Relaxed structures from a DFT study of O on C's site next to interstitial F in SiC (P63mc)

They can include metastable forms and reference structures, such as a clean host or a free molecule. Learned potentials proposed many of the starting structures, and made any amorphous part.

A periodic cell (C199FOSi200, net moment 1 μB), relaxed in r2SCAN:
401
Lattice="15.3894 0 0 -7.6947 13.3276 0 0 0 20.1543" pbc="T T T"
Si 6.168 -0.001 0.001
Si 9.237 0.002 0.001
Si -1.528 2.671 0.018
Si 4.614 2.663 0.001
Si 7.692 2.668 0.001
Si 10.771 2.667 0.004
Si 0 5.331 0.001
Si 3.075 5.329 0
Si 6.154 5.332 0.002
Si 9.231 5.332 0.001
Si 12.311 5.328 0.001
Si -4.61 7.986 0.001
Si -1.538 7.995 0.002
Si 1.54 7.996 0
Si 4.618 8 0
Si 7.695 8 0.001
Si 0.002 10.662 0.002
Si 3.078 10.663 0.001
Si 4.618 13.315 0.018
F -6.882 12.859 1.152
C 3.168 0.022 1.865
C 6.173 0 1.89
C 9.211 0.007 1.89
C 12.226 0.009 1.899
C 1.481 2.6 1.892
C 4.603 2.668 1.891
C 7.681 2.672 1.89
C 10.749 2.679 1.893
C 13.8 2.736 1.899
C -0.005 5.331 1.892
C 3.067 5.32 1.89
C 6.147 5.336 1.89
C 9.221 5.34 1.89
C 12.294 5.348 1.89
C -4.608 7.982 1.89
C -1.534 7.99 1.891
C 1.54 7.996 1.889
C 4.621 8.012 1.89
C 7.686 8.007 1.891
C -3.054 10.648 1.88
C 9.26 10.573 1.865
C 0.008 10.662 1.891
C 3.076 10.667 1.892
C 6.183 10.745 1.893
O 14.769 0.358 2.417
Si 3.066 1.767 2.521
Si 6.147 1.776 2.52
Si 9.216 1.783 2.521
Si 12.28 1.796 2.528
Si 1.522 4.423 2.522
Si 4.613 4.441 2.52
Si 7.685 4.448 2.519
Si -1.566 4.483 2.526
Si 10.758 4.455 2.521
Si -3.081 7.11 2.521
Si 0.003 7.108 2.521
Si 3.076 7.109 2.52
Si 6.155 7.113 2.52
Si 9.23 7.116 2.52
Si -4.587 9.757 2.526
Si -1.527 9.767 2.514
Si 1.541 9.771 2.521
Si 4.626 9.798 2.522
Si 7.697 9.789 2.521
Si -3.049 12.422 2.526
Si -0.003 12.441 2.521
Si 3.029 12.443 2.526
Si -0.115 1.893 2.637
Si -5.78 12.222 2.598
Si 5.998 12.481 2.637
C 3.069 1.779 4.42
C 6.151 1.779 4.417
C 9.226 1.78 4.419
C 12.307 1.78 4.428
C 1.537 4.446 4.418
C 4.613 4.444 4.416
C 7.689 4.446 4.416
C 10.766 4.448 4.419
C -1.551 4.458 4.424
C -3.081 7.112 4.419
C -0.001 7.11 4.417
C 3.076 7.109 4.415
C 6.153 7.111 4.416
C 9.23 7.112 4.417
C -4.615 9.768 4.422
C -1.539 9.773 4.413
C 1.537 9.773 4.417
C 4.613 9.774 4.418
C 7.689 9.78 4.42
C -6.16 12.442 4.403
C -3.072 12.441 4.422
C -0.005 12.44 4.419
C 3.058 12.442 4.424
C -0.004 1.834 4.489
C 6.105 12.414 4.489
Si 3.085 0.005 5.048
Si 6.156 0.003 5.045
Si 9.221 0.004 5.045
Si 15.367 0.013 5.024
Si 4.613 2.667 5.039
Si 7.688 2.669 5.04
Si 10.764 2.671 5.044
Si -0.005 5.336 5.042
Si 3.076 5.334 5.038
Si 6.152 5.334 5.038
Si 9.227 5.335 5.04
Si 12.302 5.341 5.045
Si -1.541 7.999 5.039
Si 1.537 7.998 5.04
Si 4.613 7.997 5.038
Si 7.691 7.999 5.039
Si 10.77 7.995 5.045
Si -3.078 10.662 5.04
Si -0.003 10.663 5.039
Si 3.071 10.664 5.042
Si 9.233 10.653 5.048
Si 12.281 0.004 5.073
Si 1.545 2.683 5.07
Si 13.832 2.69 5.073
Si 6.144 10.648 5.07
C 3.075 0.002 6.933
C 6.154 0.003 6.934
C 9.227 0.004 6.935
C 15.386 0.002 6.923
C 1.543 2.673 6.949
C 4.614 2.668 6.93
C 7.69 2.668 6.93
C 10.766 2.67 6.934
C -0.003 5.333 6.931
C 3.075 5.333 6.929
C 6.152 5.333 6.928
C 9.229 5.334 6.93
C 12.305 5.335 6.935
C -1.541 7.998 6.929
C 1.537 7.998 6.929
C 4.614 7.998 6.929
C 7.691 7.998 6.93
C 10.769 7.997 6.934
C -3.079 10.663 6.93
C -0.002 10.663 6.929
C 3.075 10.664 6.931
C 6.151 10.655 6.949
C 9.23 10.664 6.933
C 12.297 0.006 6.951
C 13.838 2.675 6.951
Si 1.535 0.891 7.561
Si 4.616 0.892 7.561
Si 7.69 0.892 7.563
Si 10.762 0.895 7.571
Si 13.845 0.892 7.564
Si -0.003 3.559 7.568
Si 3.08 3.559 7.568
Si 6.153 3.557 7.559
Si 9.227 3.558 7.561
Si 12.301 3.56 7.571
Si -1.543 6.222 7.561
Si 1.537 6.222 7.56
Si 4.614 6.221 7.558
Si 7.691 6.221 7.559
Si 10.767 6.222 7.563
Si -3.08 8.886 7.559
Si -0.002 8.887 7.559
Si 3.075 8.886 7.56
Si 6.153 8.881 7.568
Si 9.23 8.885 7.561
Si -4.618 11.551 7.559
Si -1.54 11.552 7.559
Si 1.535 11.553 7.561
Si 4.611 11.551 7.568
Si 7.691 11.553 7.561
C 1.537 0.889 9.455
C 4.616 0.891 9.455
C 7.693 0.891 9.458
C 10.767 0.892 9.463
C 13.848 0.89 9.458
C -0.002 3.557 9.46
C 3.079 3.557 9.46
C 6.155 3.556 9.455
C 9.23 3.556 9.457
C 12.305 3.557 9.463
C -1.542 6.221 9.456
C 1.537 6.221 9.455
C 4.615 6.22 9.453
C 7.693 6.22 9.455
C 10.77 6.22 9.458
C -3.079 8.885 9.454
C -0.001 8.886 9.454
C 3.076 8.886 9.455
C 6.154 8.882 9.46
C 9.232 8.885 9.455
C -4.618 11.551 9.453
C -1.539 11.552 9.454
C 1.537 11.553 9.456
C 4.614 11.552 9.46
C 7.693 11.552 9.455
Si -0.002 0.001 10.077
Si 3.077 0.001 10.074
Si 6.155 0.001 10.076
Si 9.231 0.002 10.081
Si 12.308 0.002 10.079
Si 1.539 2.667 10.077
Si 4.617 2.667 10.078
Si 7.693 2.668 10.079
Si 10.768 2.668 10.084
Si 13.847 2.668 10.079
Si -0.002 5.334 10.078
Si 3.078 5.334 10.078
Si 6.154 5.332 10.077
Si 9.231 5.332 10.079
Si 12.309 5.333 10.081
Si -4.618 7.996 10.076
Si -1.54 7.998 10.077
Si 1.538 7.998 10.077
Si 4.615 7.996 10.078
Si 7.693 7.995 10.078
Si -6.157 10.662 10.074
Si -3.078 10.662 10.074
Si -0.001 10.663 10.077
Si 3.075 10.663 10.078
Si 6.154 10.662 10.077
C 0 0 11.964
C 3.08 0 11.962
C 6.158 0.001 11.964
C 9.234 0 11.969
C 12.31 0.001 11.967
C -1.54 2.666 11.967
C 1.539 2.667 11.964
C 4.619 2.667 11.965
C 7.695 2.666 11.968
C 10.771 2.666 11.971
C -3.078 5.331 11.969
C -0.001 5.333 11.966
C 3.079 5.333 11.965
C 6.156 5.331 11.966
C 9.233 5.331 11.968
C -4.616 7.995 11.964
C -1.539 7.997 11.966
C 1.539 7.997 11.967
C 4.616 7.995 11.965
C 7.695 7.995 11.965
C -6.154 10.661 11.962
C -3.076 10.661 11.961
C 0 10.662 11.966
C 3.076 10.663 11.966
C 6.155 10.661 11.964
Si 0 1.778 12.591
Si 3.08 1.778 12.59
Si 6.157 1.777 12.596
Si 9.233 1.777 12.599
Si 12.311 1.778 12.598
Si -1.539 4.443 12.597
Si 1.539 4.446 12.591
Si 4.617 4.443 12.596
Si 7.694 4.443 12.598
Si 10.772 4.443 12.599
Si -3.077 7.108 12.596
Si 0 7.109 12.597
Si 3.077 7.108 12.597
Si 6.155 7.108 12.596
Si 9.234 7.107 12.596
Si -4.613 9.772 12.589
Si -1.538 9.773 12.595
Si 1.538 9.773 12.597
Si 4.614 9.772 12.591
Si 7.695 9.772 12.59
Si -6.154 12.438 12.588
Si -3.074 12.437 12.589
Si 0.001 12.439 12.596
Si 3.078 12.439 12.597
Si 6.155 12.439 12.591
C 0.002 1.778 14.484
C 3.081 1.777 14.483
C 6.158 1.777 14.491
C 9.235 1.777 14.494
C 12.313 1.776 14.494
C -1.537 4.44 14.494
C 1.54 4.449 14.482
C 4.618 4.443 14.491
C 7.695 4.443 14.493
C 10.773 4.442 14.494
C -3.074 7.105 14.491
C 0.001 7.108 14.492
C 3.078 7.108 14.492
C 6.156 7.107 14.491
C 9.235 7.107 14.491
C -4.608 9.768 14.48
C -1.535 9.771 14.49
C 1.54 9.773 14.492
C 4.612 9.769 14.482
C 7.696 9.771 14.483
C -6.151 12.436 14.481
C -3.069 12.435 14.48
C 0.005 12.438 14.491
C 3.081 12.439 14.494
C 6.156 12.437 14.484
Si 0.002 -0.001 15.095
Si 9.236 0 15.116
Si 12.315 -0.001 15.113
Si -1.537 2.663 15.113
Si 1.542 2.675 15.094
Si 4.619 2.666 15.111
Si 7.695 2.666 15.116
Si 10.773 2.665 15.117
Si -3.076 5.329 15.116
Si 0.002 5.332 15.113
Si 3.079 5.332 15.114
Si 6.156 5.331 15.116
Si 9.234 5.331 15.116
Si -4.612 7.993 15.11
Si -1.537 7.995 15.115
Si 1.54 7.996 15.116
Si 4.617 7.995 15.114
Si 7.695 7.995 15.111
Si -6.146 10.654 15.093
Si -3.073 10.659 15.109
Si 0.002 10.661 15.115
Si 3.078 10.66 15.113
Si 6.15 10.655 15.094
Si -4.605 13.323 15.093
Si -1.533 13.326 15.11
C 9.24 0 17.005
C 12.318 -0.001 17.008
C -1.535 2.66 17.008
C 1.543 2.682 16.972
C 4.619 2.667 17
C 7.696 2.666 17.005
C 10.775 2.664 17.006
C -3.074 5.326 17.005
C 0.002 5.33 17.003
C 3.079 5.332 17.004
C 6.156 5.331 17.005
C 9.234 5.33 17.005
C -4.61 7.989 16.997
C -1.536 7.994 17.004
C 1.54 7.996 17.005
C 4.617 7.995 17.004
C 7.695 7.994 17
C -6.14 10.647 16.974
C -3.072 10.659 16.999
C 0.004 10.661 17.004
C 3.079 10.661 17.003
C 6.144 10.651 16.972
C -7.684 13.321 16.987
C -4.595 13.322 16.974
C -1.529 13.325 16.997
Si 1.576 0.908 17.56
Si 4.632 0.889 17.622
Si 7.7 0.889 17.634
Si 10.776 0.889 17.638
Si 13.857 0.885 17.625
Si 0.004 3.554 17.629
Si 3.08 3.555 17.631
Si 6.157 3.555 17.636
Si 9.234 3.554 17.637
Si 12.313 3.551 17.638
Si -1.537 6.218 17.636
Si 1.54 6.219 17.636
Si 4.617 6.22 17.637
Si 7.695 6.219 17.636
Si 10.775 6.215 17.634
Si -3.075 8.881 17.633
Si 0.002 8.884 17.636
Si 3.079 8.884 17.636
Si 6.156 8.883 17.631
Si 9.241 8.872 17.622
Si -4.611 11.548 17.621
Si 4.619 11.547 17.629
Si 7.696 11.509 17.56
Si -1.534 11.55 17.633
Si 1.541 11.55 17.636
C 1.594 0.917 19.42
C 7.698 11.489 19.42
C 4.641 0.892 19.514
C 7.703 0.891 19.528
C 10.785 0.889 19.533
C 12.317 3.543 19.533
C 0.001 3.553 19.527
C 3.072 3.551 19.534
C 6.153 3.556 19.532
C 9.233 3.555 19.532
C -1.539 6.216 19.531
C 1.538 6.219 19.531
C 4.614 6.221 19.533
C 7.691 6.221 19.532
C 10.775 6.211 19.528
C -3.076 8.88 19.527
C 0.002 8.884 19.532
C 3.078 8.886 19.531
C 6.156 8.892 19.534
C 9.243 8.863 19.514
C -4.615 11.549 19.522
C -1.534 11.551 19.527
C 1.542 11.552 19.531
C 4.619 11.55 19.527
C 13.891 0.865 19.567
Si -7.598 13.272 19.839
Si 3.112 0.011 20.126
Si 1.53 2.652 20.143
Si 9.241 10.627 20.126
Si 6.163 10.677 20.143
Si -3.069 10.657 20.152
